Relaxed surfaces of MnPtSb (F-43m)

Miller indices refer to the conventional cell with roughly a = 6.2 Å. A slab's termination, or an adsorbate's site, needn't be the most stable one. Unless it was free, the lattice is the bulk crystal's, which may come from another functional.

A (111) slab (4 Mn, 4 Pt and 4 Sb atoms, net moment 17.4 μB), relaxed in r2SCAN with the first 6 atoms held:
12
Lattice="4.393 0 0 -2.1965 3.8045 0 0 0 26.8341" pbc="T T F"
Sb 2.197 1.268 10.727
Pt 0 0 11.624
Mn 0 2.536 12.52
Sb 0 0 14.314
Pt 0 2.536 15.211
Mn 2.197 1.268 16.107
Sb 0 2.536 7.22
Pt 2.197 1.268 8.086
Mn 0 0 8.91
Sb 0 2.536 17.973
Pt 2.197 1.268 18.741
Mn 0 0 19.473

A (110) slab (5 Mn, 5 Pt and 5 Sb atoms, net moment 21.3 μB), relaxed in r2SCAN:
15
Lattice="4.393 0 0 0 6.2127 0 0 0 23.0661" pbc="T T F"
Sb 0 3.143 6.981
Mn 0 0.102 7.263
Pt 2.197 1.608 7.324
Pt 0 4.616 9.324
Sb 2.197 6.151 9.34
Mn 2.197 3.106 9.375
Pt 2.197 1.48 11.533
Sb 0 3.063 11.533
Mn 0 6.154 11.533
Mn 2.197 3.106 13.691
Pt 0 4.616 13.742
Sb 2.197 6.151 13.726
Pt 2.197 1.608 15.742
Mn 0 0.102 15.804
Sb 0 3.143 16.085

A (331) slab (8 Mn, 8 Pt and 8 Sb atoms, net moment 34.1 μB), relaxed in r2SCAN with the first 10 atoms held:
24
Lattice="4.393 0 0 2.1965 9.5744 0 0 0 24.9697" pbc="T T F"
Pt 2.197 8.567 10.347
Mn 4.393 7.055 10.703
Sb 4.393 4.031 11.416
Pt 2.197 2.52 11.772
Mn 4.393 1.008 12.129
Sb 2.197 7.559 12.841
Pt 4.393 6.047 13.197
Mn 2.197 4.535 13.554
Sb 2.197 1.512 14.266
Pt 0 0 14.623
Sb 4.393 2.992 7.161
Pt 2.197 1.622 7.713
Mn 4.393 0.079 7.941
Sb 2.197 6.63 8.443
Pt 4.393 5.08 8.937
Mn 2.197 3.67 9.302
Sb 2.197 0.479 10.044
Mn 4.393 8.129 14.884
Sb 4.393 5.056 15.788
Pt 2.197 3.578 15.977
Mn 4.393 2.029 16.338
Pt 4.393 7.291 17.253
Sb 2.197 8.88 17.308
Mn 2.197 5.937 17.415

A (100) slab (8 Mn, 8 Pt and 8 Sb atoms, net moment 33.7 μB), relaxed in r2SCAN:
24
Lattice="6.2127 0 0 0 6.2127 0 0 0 26.7054" pbc="T T F"
Pt 1.553 4.66 7.594
Sb 3.222 0.116 8.633
Sb 6.097 2.99 8.633
Mn 6.166 0.047 8.792
Mn 3.153 3.059 8.792
Pt 1.553 1.553 10.267
Pt 4.66 4.66 10.267
Mn 0.004 3.11 11.76
Sb 3.103 3.11 11.828
Sb 0.003 6.21 11.828
Mn 3.103 6.209 11.76
Pt 4.66 1.553 13.343
Pt 1.553 4.66 13.362
Sb 3.11 0.003 14.877
Mn 6.209 0.004 14.945
Mn 3.11 3.103 14.945
Sb 6.21 3.103 14.877
Pt 1.553 1.553 16.439
Pt 4.66 4.66 16.439
Mn 0.047 3.153 17.913
Mn 3.059 6.166 17.913
Sb 2.99 3.222 18.073
Sb 0.116 6.097 18.073
Pt 4.66 1.553 19.111
